Relaxed point defects in YF3 (Pnma)

Each is one defect in a periodic cell, named by the atoms that it adds and removes. Nearby atoms may have rearranged, and its site needn't be the most stable one. Unless it was free, the lattice is the bulk crystal's, which may come from another functional.

One interstitial Ni atom (F144NiY48, charge +1, atomic moments summing to 1 μB), relaxed in r2SCAN:
193
Lattice="0 -13.7245 0 12.7558 -6.8623 0 0 -6.8623 13.1237" pbc="T T T"
Ni 3.188 -13.724 0.001
Y 7.243 -12.008 0.238
Y 0.732 -11.934 0.3
Y 7.225 -5.179 0.276
Y 0.847 -5.132 0.269
F 9.713 -15.432 0.382
F 3.323 -8.595 0.377
F 9.689 -8.582 0.39
F 11.664 -20.137 0.549
F 11.644 -17.558 0.534
F 11.708 -13.275 0.523
F 5.292 -10.768 0.533
F 11.719 -10.72 0.53
F 5.321 -6.444 0.527
F 5.346 -3.884 0.507
F 3.465 -15.552 0.558
F 5.434 -13.325 0.6
F 2.109 -13.326 1.628
F 8.503 -17.596 1.673
F 8.517 -13.292 1.652
F 2.197 -10.776 1.659
F 8.515 -10.728 1.657
F 2.136 -6.432 1.658
F 8.506 -6.441 1.673
F 2.132 -3.869 1.694
F 6.532 -15.476 1.796
F 0.144 -8.592 1.798
F 6.512 -8.595 1.806
F 0.17 -1.719 1.821
Y 10.376 -18.872 1.942
Y 10.408 -12.009 1.924
Y 4.033 -5.161 1.919
Y 4.13 -11.975 2.095
Y 2.346 -8.578 2.449
Y 8.737 -15.436 2.458
Y 8.721 -8.59 2.464
F 12.62 -18.852 2.561
Y 2.349 -15.513 2.594
F 6.292 -11.978 2.605
F 12.618 -12.008 2.579
F 6.237 -5.152 2.574
F 10.613 -16.726 2.724
F 10.631 -14.159 2.705
F 10.625 -9.857 2.709
F 4.257 -9.832 2.726
F 4.238 -7.297 2.714
F 10.615 -7.301 2.717
F 4.264 -16.757 2.76
F 4.218 -14.161 2.755
F 7.428 -14.152 3.844
F 1.06 -9.875 3.839
F 7.443 -16.719 3.861
F 1.053 -14.147 3.86
F 7.433 -9.854 3.872
F 1.056 -7.307 3.851
F 7.431 -7.295 3.855
F 1.031 -3.012 3.898
F 9.422 -18.875 4.006
F 3.033 -12.009 4.03
F 9.425 -12.008 3.996
F 3.042 -5.148 3.997
Y 5.563 -15.447 4.117
Y 11.916 -15.444 4.099
Y 5.545 -8.564 4.118
Y 11.897 -8.577 4.121
Y 7.215 -18.872 4.65
Y 0.819 -12.005 4.676
Y 7.229 -12.004 4.678
Y 0.827 -5.167 4.659
F 3.317 -15.458 4.766
F 9.707 -15.433 4.757
F 3.326 -8.58 4.754
F 9.7 -8.58 4.761
F 11.689 -20.147 4.89
F 5.339 -17.585 4.916
F 11.695 -17.588 4.898
F 5.316 -13.281 4.885
F 11.697 -13.302 4.9
F 5.307 -10.737 4.88
F 11.689 -10.734 4.902
F 5.32 -6.424 4.891
F 8.507 -20.157 6.045
F 2.132 -17.595 6.046
F 8.505 -17.592 6.044
F 8.513 -13.293 6.043
F 2.129 -6.432 6.047
F 2.131 -13.295 6.051
F 2.126 -10.727 6.052
F 8.517 -10.725 6.053
F 0.141 -15.427 6.178
F 6.519 -15.426 6.182
F 0.14 -8.585 6.179
F 6.518 -8.578 6.19
Y 4.027 -18.867 6.272
Y 10.394 -18.873 6.289
Y 4.025 -12.01 6.311
Y 10.404 -12.01 6.294
Y 8.729 -15.439 6.83
Y 2.352 -8.577 6.814
Y 8.739 -8.576 6.836
F 6.237 -18.884 6.946
F 12.614 -18.871 6.935
Y 2.351 -15.445 6.853
F 6.238 -12.003 6.945
F 12.614 -12.023 6.943
F 10.627 -21.017 7.078
F 4.246 -16.717 7.08
F 10.616 -16.724 7.072
F 4.248 -14.155 7.078
F 10.62 -14.157 7.082
F 4.251 -9.86 7.073
F 10.628 -9.857 7.081
F 4.246 -7.292 7.074
F 7.444 -21.026 8.234
F 1.038 -16.727 8.209
F 7.445 -16.715 8.222
F 1.056 -14.164 8.234
F 7.437 -14.147 8.224
F 1.071 -9.851 8.245
F 7.438 -9.862 8.227
F 1.061 -7.307 8.24
F 3.06 -18.853 8.358
F 9.433 -18.869 8.363
Y 11.904 -15.445 8.448
F 3.052 -12.007 8.37
F 9.427 -12.016 8.368
Y 5.558 -8.582 8.449
Y 11.918 -22.302 8.475
Y 5.55 -15.42 8.465
Y 0.814 -18.864 9.008
Y 7.237 -18.872 9.004
Y 0.832 -12.023 9.007
Y 7.217 -12.005 9.025
F 9.712 -22.297 9.119
F 3.334 -15.439 9.128
F 9.709 -15.44 9.129
F 3.344 -8.578 9.095
F 5.347 -17.575 9.227
F 11.69 -24.454 9.266
F 5.325 -20.165 9.265
F 11.701 -20.154 9.27
F 11.7 -17.593 9.253
F 5.323 -13.281 9.274
F 11.705 -13.296 9.281
F 5.318 -10.714 9.285
F 2.159 -20.152 10.369
F 8.518 -20.147 10.408
F 2.113 -17.554 10.365
F 8.509 -17.591 10.415
F 2.14 -13.291 10.409
F 8.503 -13.289 10.42
F 2.12 -10.757 10.399
F 8.52 -10.722 10.401
Y 4.028 -18.799 10.531
F 6.516 -15.441 10.545
F 0.085 -8.609 10.521
F 6.513 -22.322 10.563
F 0.14 -15.435 10.551
Y 10.413 -18.859 10.661
Y 4.031 -12.009 10.675
Y 10.396 -12.012 10.667
Y 2.247 -8.613 11.03
Y 8.757 -22.301 11.183
Y 2.344 -15.426 11.206
Y 8.725 -15.44 11.201
F 12.601 -25.698 11.329
F 6.207 -18.869 11.304
F 12.621 -18.853 11.318
F 6.234 -11.995 11.327
F 4.246 -16.719 11.431
F 10.63 -23.576 11.452
F 4.267 -20.986 11.498
F 10.627 -21.007 11.45
F 10.617 -16.721 11.468
F 4.242 -14.155 11.466
F 10.616 -14.157 11.474
F 4.181 -9.811 11.466
F 0.943 -7.261 12.526
F 7.488 -23.615 12.59
F 7.468 -21.037 12.575
F 2.91 -18.761 12.566
F 1.031 -16.702 12.618
F 7.414 -16.729 12.593
F 7.425 -14.173 12.601
F 1.057 -14.141 12.596
F 1.086 -9.818 12.592
F 9.443 -18.868 12.735
F 3.055 -11.991 12.746
F 9.42 -12.016 12.743
Y 5.645 -22.378 12.826
Y 11.908 -22.269 12.849
Y 5.531 -15.454 12.855
Y 11.89 -15.441 12.887
